Relaxed structures from a DFT study of interstitial O at the 30° Shockley partial in Si (Fd-3m)

They can include metastable forms and reference structures, such as a clean host or a free molecule. Learned potentials proposed many of the starting structures, and made any amorphous part.

The defect in the dipole's cell (OSi576), relaxed in r2SCAN:
577
Lattice="20.5541 -18.8822 0.9265 19.5229 18.8822 -0.7957 0 0 15.3992" pbc="T T T"
Si 11.994 9.031 -0.313
Si 27.568 9.825 -0.267
Si 25.382 6.673 -0.182
Si 25.363 9.021 -0.187
Si 14.236 9.807 -0.194
Si 14.265 12.173 -0.166
Si 21.019 2.74 -0.052
Si 16.55 3.531 -0.087
Si 23.226 3.53 -0.081
Si 16.501 5.887 -0.149
Si 23.173 5.883 -0.129
Si 18.726 6.666 -0.123
Si 18.708 9.023 -0.135
Si 20.932 9.806 -0.133
Si 20.941 12.163 -0.101
Si 23.16 12.95 -0.13
Si 16.506 12.952 -0.105
Si 23.195 15.306 -0.063
Si 16.562 15.312 -0.03
Si 18.804 16.106 -0.012
Si 12.379 -0.411 0.14
Si 14.55 0.388 0.066
Si 21.118 0.386 0.053
Si 25.769 -2.742 0.24
Si 12.422 -2.779 0.265
Si 28.097 -6.653 0.409
Si 10.289 -6.035 0.435
Si 10.284 -3.727 0.436
Si 8.049 -6.726 0.555
Si 30.355 -5.885 0.563
Si 5.878 -2.772 0.672
Si 30.498 -3.527 0.757
Si 5.951 -0.392 0.85
Si 3.787 0.41 0.943
Si 32.722 -2.749 0.96
Si 39.549 -0.407 1.071
Si 37.357 0.395 1.125
Si 4.063 2.764 1.164
Si 6.332 3.53 1.244
Si 32.842 -0.386 1.31
Si 6.377 5.894 1.32
Si 33.115 3.605 1.434
Si 33.133 5.944 1.478
Si 8.626 6.647 1.52
Si 30.908 2.864 1.642
Si 28.701 6.716 1.602
Si 28.688 9.055 1.628
Si 10.889 9.814 1.603
Si 9.185 -0.624 1.717
Si 10.949 2.694 1.68
Si 13.137 5.878 1.682
Si 26.506 5.894 1.727
Si 15.36 9.027 1.744
Si 24.254 9.801 1.748
Si 24.351 2.744 1.841
Si 13.173 3.515 1.761
Si 26.551 3.539 1.77
Si 19.843 5.88 1.809
Si 15.368 6.665 1.761
Si 22.06 6.664 1.796
Si 22.039 9.017 1.787
Si 17.592 9.808 1.788
Si 24.255 12.15 1.776
Si 17.612 12.167 1.822
Si 19.84 12.953 1.834
Si 28.852 -0.406 1.919
Si 24.478 0.39 1.924
Si 17.679 2.743 1.86
Si 19.896 3.526 1.862
Si 19.89 15.311 1.908
Si 22.114 16.108 1.886
Si 15.595 -0.401 2.039
Si 22.273 -0.401 1.967
Si 11.245 0.367 2.036
Si 17.8 0.39 1.999
Si 17.962 -16.117 2.097
Si 20.188 -15.32 2.08
Si 20.178 -3.536 2.108
Si 15.724 -2.755 2.126
Si 22.396 -2.754 2.109
Si 20.239 -12.963 2.151
Si 15.821 -12.159 2.204
Si 22.469 -12.179 2.168
Si 15.822 -9.81 2.229
Si 22.487 -9.82 2.197
Si 18.038 -9.027 2.192
Si 24.72 -9.041 2.244
Si 18.016 -6.674 2.178
Si 24.71 -6.679 2.222
Si 13.57 -5.906 2.242
Si 20.233 -5.891 2.167
Si 13.526 -3.553 2.191
Si 26.912 -3.534 2.219
Si 11.388 -9.065 2.347
Si 26.943 -5.895 2.305
Si 9.169 -2.884 2.328
Si 30.9 0.603 2.259
Si 29.204 -9.852 2.405
Si 11.375 -6.727 2.37
Si 29.133 -2.72 2.426
Si 31.477 -6.696 2.509
Si 6.943 -5.955 2.499
Si 6.961 -3.617 2.547
Si 33.725 -5.926 2.693
Si 7.255 0.365 2.699
Si 33.841 -3.567 2.829
Si 36.075 -2.778 2.863
Si 2.716 -0.405 2.861
Si 0.525 0.399 2.916
Si 36.301 -0.417 3.055
Si 34.138 0.387 3.146
Si 7.476 2.706 3.152
Si 34.203 2.767 3.312
Si 32.028 6.715 3.422
Si 9.747 3.431 3.537
Si 29.793 3.712 3.531
Si 9.753 5.822 3.48
Si 29.788 6.022 3.537
Si 11.992 6.635 3.587
Si 12.003 9.011 3.552
Si 27.582 9.811 3.581
Si 14.316 2.735 3.727
Si 27.654 2.763 3.696
Si 16.495 5.882 3.702
Si 23.182 5.883 3.717
Si 18.72 6.665 3.726
Si 25.393 6.674 3.66
Si 18.708 9.022 3.714
Si 25.369 9.025 3.66
Si 14.24 9.8 3.666
Si 20.931 9.808 3.716
Si 14.27 12.166 3.702
Si 20.947 12.165 3.747
Si 23.168 12.954 3.717
Si 27.702 0.393 3.805
Si 21.026 2.742 3.794
Si 16.542 3.524 3.765
Si 23.234 3.529 3.764
Si 16.509 12.947 3.757
Si 23.216 15.311 3.783
Si 18.954 -0.396 3.914
Si 25.527 -0.4 3.895
Si 14.436 0.385 3.946
Si 21.159 0.389 3.889
Si 16.588 15.306 3.855
Si 18.814 16.105 3.861
Si 21.274 -16.115 3.998
Si 16.886 -15.313 4.048
Si 23.517 -15.322 4.023
Si 16.847 -3.54 4.049
Si 19.054 -2.75 4.021
Si 12.224 -0.429 4.046
Si 16.918 -12.957 4.112
Si 23.575 -12.962 4.096
Si 19.137 -12.172 4.085
Si 19.145 -9.815 4.114
Si 21.369 -9.034 4.118
Si 21.35 -6.677 4.102
Si 16.902 -5.893 4.104
Si 23.575 -5.898 4.129
Si 23.521 -3.542 4.059
Si 12.413 -2.775 4.121
Si 25.74 -2.748 4.093
Si 25.818 -12.188 4.162
Si 12.509 -9.835 4.243
Si 25.844 -9.821 4.184
Si 14.713 -9.029 4.163
Si 14.693 -6.68 4.155
Si 28.086 -9.043 4.303
Si 28.097 -6.664 4.257
Si 10.245 -5.915 4.292
Si 10.224 -3.554 4.3
Si 8.046 -6.725 4.406
Si 30.34 -5.856 4.375
Si 30.367 -3.469 4.357
Si 5.919 -2.791 4.514
Si 6.131 -0.429 4.638
Si 32.653 -2.738 4.695
Si 3.923 0.392 4.748
Si 30.939 0.607 4.712
Si 32.992 -0.402 5.038
Si 39.499 -0.407 4.966
Si 37.309 0.399 5.034
Si 4.082 2.756 5.004
Si 6.345 3.519 5.078
Si 6.385 5.887 5.161
Si 33.133 3.613 5.255
Si 33.139 5.95 5.324
Si 30.933 2.862 5.363
Si 8.631 6.643 5.366
Si 10.88 9.832 5.441
Si 10.921 2.679 5.546
Si 13.13 5.86 5.541
Si 28.696 6.723 5.498
Si 28.688 9.06 5.5
Si 13.159 3.494 5.619
Si 26.54 3.549 5.618
Si 26.499 5.902 5.582
Si 15.364 6.653 5.615
Si 22.06 6.665 5.64
Si 15.362 9.015 5.598
Si 22.037 9.018 5.635
Si 17.595 9.8 5.641
Si 24.251 9.802 5.593
Si 24.25 12.149 5.628
Si 28.984 -0.361 5.669
Si 17.682 2.744 5.705
Si 24.343 2.746 5.698
Si 19.897 3.528 5.707
Si 19.844 5.882 5.655
Si 17.619 12.158 5.674
Si 19.847 12.95 5.684
Si 22.133 16.108 5.734
Si 15.628 -0.401 5.843
Si 22.245 -0.401 5.844
Si 17.823 0.392 5.817
Si 24.442 0.392 5.814
Si 19.911 15.307 5.762
Si 20.184 -15.317 5.938
Si 17.957 -16.114 5.959
Si 20.236 -12.96 6.005
Si 15.826 -12.155 6.05
Si 22.466 -12.173 6.021
Si 22.487 -9.814 6.047
Si 18.038 -9.026 6.043
Si 18.013 -6.673 6.032
Si 20.229 -5.891 6.019
Si 13.531 -3.556 6.039
Si 20.169 -3.537 5.959
Si 15.727 -2.755 5.965
Si 22.383 -2.754 5.961
Si 11.088 0.347 5.987
Si 15.823 -9.806 6.079
Si 24.721 -9.034 6.095
Si 24.715 -6.67 6.069
Si 13.576 -5.909 6.084
Si 26.95 -5.88 6.147
Si 26.917 -3.512 6.053
Si 11.388 -9.067 6.172
Si 11.379 -6.731 6.171
Si 29.154 -2.688 6.155
Si 29.204 -9.856 6.255
Si 31.454 -6.669 6.338
Si 9.143 -2.874 6.306
Si 6.937 -5.958 6.354
Si 6.943 -3.621 6.426
Si 33.698 -5.904 6.537
Si 33.744 -3.534 6.637
Si 36.006 -2.767 6.696
Si 2.78 -0.405 6.662
Si 0.588 0.399 6.73
Si 7.09 0.394 6.653
Si 36.158 -0.401 6.942
Si 9.14 -0.622 6.962
Si 33.95 0.421 7.05
Si 7.447 2.724 7.022
Si 34.16 2.784 7.167
Si 9.746 5.828 7.334
Si 32.03 6.718 7.27
Si 9.732 3.44 7.394
Si 29.848 3.551 7.364
Si 29.83 5.911 7.378
Si 11.986 6.643 7.434
Si 11.997 9.022 7.391
Si 27.567 9.827 7.43
Si 27.656 2.776 7.535
Si 25.376 6.684 7.506
Si 25.36 9.029 7.507
Si 14.236 9.806 7.507
Si 14.262 12.174 7.536
Si 27.842 0.43 7.598
Si 14.332 2.733 7.576
Si 21.013 2.742 7.644
Si 16.551 3.529 7.614
Si 23.22 3.534 7.612
Si 16.502 5.884 7.553
Si 23.17 5.886 7.566
Si 18.727 6.665 7.578
Si 18.711 9.021 7.568
Si 20.934 9.805 7.568
Si 20.944 12.161 7.602
Si 23.162 12.949 7.571
Si 16.504 12.951 7.596
Si 23.2 15.305 7.643
Si 25.63 -0.391 7.713
Si 21.109 0.389 7.745
Si 16.563 15.31 7.678
Si 18.805 16.106 7.695
Si 21.29 -16.115 7.843
Si 12.379 -0.412 7.839
Si 18.907 -0.398 7.773
Si 14.551 0.386 7.766
Si 16.862 -15.317 7.902
Si 23.53 -15.323 7.864
Si 23.581 -12.964 7.94
Si 19.131 -12.174 7.937
Si 16.834 -3.538 7.9
Si 23.521 -3.535 7.901
Si 19.038 -2.751 7.87
Si 25.745 -2.743 7.931
Si 16.909 -12.959 7.964
Si 25.824 -12.193 8.006
Si 19.145 -9.817 7.964
Si 25.845 -9.824 8.03
Si 14.707 -9.033 8.014
Si 21.369 -9.032 7.968
Si 14.682 -6.683 8.008
Si 21.353 -6.675 7.95
Si 16.892 -5.892 7.955
Si 23.578 -5.893 7.976
Si 12.422 -2.779 7.965
Si 12.494 -9.818 8.093
Si 28.084 -9.042 8.15
Si 28.089 -6.66 8.103
Si 10.289 -6.034 8.134
Si 10.284 -3.726 8.136
Si 30.332 -3.443 8.126
Si 30.324 -5.837 8.214
Si 8.049 -6.724 8.254
Si 5.882 -2.773 8.375
Si 32.6 -2.717 8.552
Si 5.953 -0.392 8.552
Si 3.789 0.41 8.645
Si 39.55 -0.408 8.774
Si 37.358 0.396 8.83
Si 4.064 2.764 8.865
Si 6.332 3.53 8.944
Si 32.823 -0.373 8.985
Si 6.377 5.894 9.02
Si 33.116 3.612 9.131
Si 33.134 5.95 9.177
Si 8.626 6.647 9.22
Si 30.904 2.886 9.335
Si 28.699 6.724 9.299
Si 28.688 9.061 9.326
Si 10.877 9.836 9.284
Si 9.186 -0.625 9.418
Si 10.95 2.693 9.381
Si 26.528 3.579 9.448
Si 13.137 5.877 9.385
Si 26.496 5.922 9.416
Si 15.359 9.028 9.445
Si 24.255 9.8 9.448
Si 24.34 2.753 9.535
Si 13.174 3.514 9.463
Si 19.844 5.879 9.51
Si 15.369 6.666 9.462
Si 22.06 6.664 9.496
Si 22.04 9.016 9.488
Si 17.592 9.808 9.489
Si 24.257 12.148 9.477
Si 17.61 12.167 9.522
Si 19.839 12.953 9.535
Si 28.824 -0.356 9.601
Si 24.456 0.398 9.61
Si 17.68 2.742 9.561
Si 19.896 3.525 9.563
Si 19.889 15.31 9.611
Si 22.114 16.107 9.589
Si 15.596 -0.401 9.74
Si 22.256 -0.398 9.659
Si 11.246 0.367 9.737
Si 17.801 0.39 9.699
Si 17.963 -16.116 9.799
Si 20.189 -15.32 9.781
Si 20.163 -3.536 9.801
Si 15.725 -2.755 9.826
Si 22.374 -2.751 9.797
Si 20.239 -12.962 9.851
Si 15.822 -12.156 9.904
Si 22.469 -12.179 9.868
Si 15.822 -9.807 9.929
Si 22.486 -9.819 9.896
Si 18.038 -9.026 9.891
Si 24.718 -9.04 9.943
Si 18.015 -6.674 9.878
Si 24.705 -6.678 9.918
Si 13.571 -5.905 9.942
Si 20.231 -5.891 9.867
Si 13.527 -3.552 9.891
Si 26.885 -3.525 9.892
Si 29.103 -2.691 9.933
Si 30.888 0.627 9.939
Si 11.389 -9.063 10.047
Si 26.936 -5.888 9.995
Si 9.172 -2.884 10.029
Si 29.201 -9.853 10.104
Si 11.376 -6.725 10.07
Si 31.451 -6.664 10.174
Si 6.945 -5.957 10.2
Si 6.965 -3.618 10.249
Si 33.699 -5.905 10.376
Si 7.258 0.366 10.399
Si 33.737 -3.54 10.468
Si 36.009 -2.775 10.533
Si 2.716 -0.406 10.563
Si 0.525 0.399 10.617
Si 36.282 -0.419 10.748
Si 34.115 0.38 10.843
Si 7.478 2.707 10.852
Si 34.195 2.763 11.009
Si 32.029 6.72 11.121
Si 9.748 3.433 11.237
Si 29.789 3.729 11.226
Si 9.753 5.825 11.179
Si 29.787 6.035 11.235
Si 11.994 9.03 11.24
Si 11.989 6.649 11.282
Si 27.583 9.811 11.282
Si 27.635 0.485 11.436
Si 14.318 2.734 11.428
Si 27.628 2.829 11.366
Si 16.496 5.882 11.402
Si 23.182 5.884 11.418
Si 18.722 6.664 11.427
Si 25.393 6.676 11.365
Si 18.708 9.022 11.415
Si 25.369 9.025 11.363
Si 14.232 9.813 11.358
Si 20.932 9.807 11.416
Si 14.254 12.183 11.388
Si 20.947 12.164 11.447
Si 16.496 12.954 11.45
Si 23.169 12.951 11.418
Si 21.026 2.742 11.495
Si 16.544 3.524 11.466
Si 23.233 3.531 11.465
Si 16.545 15.314 11.533
Si 23.218 15.309 11.483
Si 18.786 16.106 11.549
Si 18.954 -0.396 11.615
Si 25.496 -0.386 11.578
Si 14.438 0.385 11.648
Si 21.158 0.389 11.59
Si 21.274 -16.116 11.699
Si 16.88 -15.315 11.746
Si 23.517 -15.321 11.723
Si 23.493 -3.54 11.74
Si 19.056 -2.75 11.724
Si 12.226 -0.429 11.747
Si 16.916 -12.959 11.811
Si 23.575 -12.962 11.796
Si 19.136 -12.173 11.785
Si 19.144 -9.816 11.813
Si 21.368 -9.034 11.817
Si 21.35 -6.677 11.802
Si 16.904 -5.892 11.804
Si 23.575 -5.897 11.828
Si 16.848 -3.54 11.751
Si 12.416 -2.775 11.823
Si 25.698 -2.737 11.758
Si 25.817 -12.188 11.861
Si 12.51 -9.831 11.943
Si 25.842 -9.82 11.882
Si 14.714 -9.027 11.864
Si 14.694 -6.679 11.855
Si 28.087 -6.661 11.947
Si 30.328 -3.456 11.865
Si 28.082 -9.041 11.999
Si 10.246 -5.915 11.992
Si 30.32 -5.838 12.05
Si 10.226 -3.554 12.001
Si 8.047 -6.726 12.107
Si 5.92 -2.791 12.215
Si 6.132 -0.429 12.337
Si 32.599 -2.734 12.382
Si 3.924 0.392 12.447
Si 30.919 0.629 12.385
Si 32.957 -0.404 12.735
Si 39.49 -0.408 12.662
Si 37.296 0.395 12.729
Si 4.083 2.756 12.704
Si 6.346 3.521 12.777
Si 6.386 5.889 12.86
Si 33.131 3.615 12.952
Si 33.14 5.952 13.023
Si 30.929 2.873 13.057
Si 8.631 6.648 13.065
Si 10.874 9.851 13.133
Si 10.922 2.68 13.245
Si 13.128 5.867 13.236
Si 28.697 6.722 13.202
Si 28.689 9.059 13.203
Si 28.892 -0.256 13.252
Si 13.158 3.5 13.316
Si 26.541 3.549 13.328
Si 26.5 5.901 13.29
Si 15.362 6.659 13.311
Si 22.062 6.664 13.343
Si 15.357 9.022 13.291
Si 22.038 9.016 13.336
Si 17.591 9.804 13.337
Si 24.253 9.798 13.298
Si 24.251 12.146 13.33
Si 17.684 2.744 13.407
Si 24.343 2.748 13.399
Si 19.9 3.527 13.41
Si 19.846 5.881 13.357
Si 17.613 12.164 13.367
Si 19.843 12.952 13.38
Si 19.898 15.309 13.449
Si 22.125 16.108 13.426
Si 29.001 -2.569 13.513
Si 15.631 -0.402 13.544
Si 22.245 -0.401 13.546
Si 17.827 0.392 13.52
Si 24.44 0.395 13.517
Si 20.18 -15.319 13.637
Si 17.951 -16.118 13.657
Si 20.234 -12.962 13.704
Si 15.826 -12.154 13.749
Si 22.464 -12.174 13.721
Si 22.486 -9.815 13.747
Si 18.039 -9.025 13.743
Si 18.015 -6.673 13.732
Si 20.232 -5.891 13.72
Si 13.534 -3.556 13.74
Si 20.176 -3.536 13.663
Si 26.851 -3.509 13.703
Si 15.73 -2.755 13.668
Si 22.392 -2.754 13.665
Si 11.088 0.348 13.687
Si 15.824 -9.805 13.779
Si 24.72 -9.034 13.795
Si 24.718 -6.671 13.771
Si 13.576 -5.909 13.785
Si 26.952 -5.875 13.842
Si 11.389 -9.068 13.873
Si 11.38 -6.731 13.872
Si 29.202 -9.85 13.952
Si 31.447 -6.644 14.029
Si 9.144 -2.874 14.006
Si 6.937 -5.959 14.054
Si 6.944 -3.622 14.126
Si 33.695 -5.898 14.236
Si 33.714 -3.532 14.335
Si 35.982 -2.766 14.39
Si 2.777 -0.405 14.359
Si 0.584 0.399 14.425
Si 7.09 0.395 14.352
Si 36.146 -0.402 14.639
Si 9.14 -0.621 14.661
Si 33.934 0.411 14.75
Si 7.448 2.725 14.722
O 29.946 -2.719 14.844
Si 34.151 2.776 14.866
Si 9.746 5.831 15.032
Si 32.03 6.715 14.971
Si 9.732 3.442 15.093
Si 29.853 3.54 15.069
Si 29.831 5.902 15.081
Si 11.985 6.65 15.13
Si 27.666 2.75 15.242
Si 27.854 0.398 15.302
Si 14.331 2.735 15.274
Si 25.636 -0.394 15.414
Si 21.288 -16.115 15.541
Si 18.913 -0.399 15.476
Si 16.855 -15.322 15.6
Si 23.529 -15.323 15.563
Si 23.581 -12.964 15.639
Si 19.129 -12.175 15.637
Si 16.84 -3.538 15.602
Si 23.54 -3.535 15.609
Si 19.047 -2.752 15.575
Si 16.906 -12.962 15.663
Si 25.824 -12.193 15.706
Si 19.145 -9.817 15.664
Si 25.847 -9.823 15.73
Si 14.707 -9.034 15.714
Si 21.37 -9.033 15.668
Si 14.683 -6.684 15.708
Si 21.356 -6.675 15.651
Si 16.893 -5.892 15.656
Si 23.584 -5.893 15.679
Si 12.494 -9.82 15.793
Si 28.085 -9.036 15.848
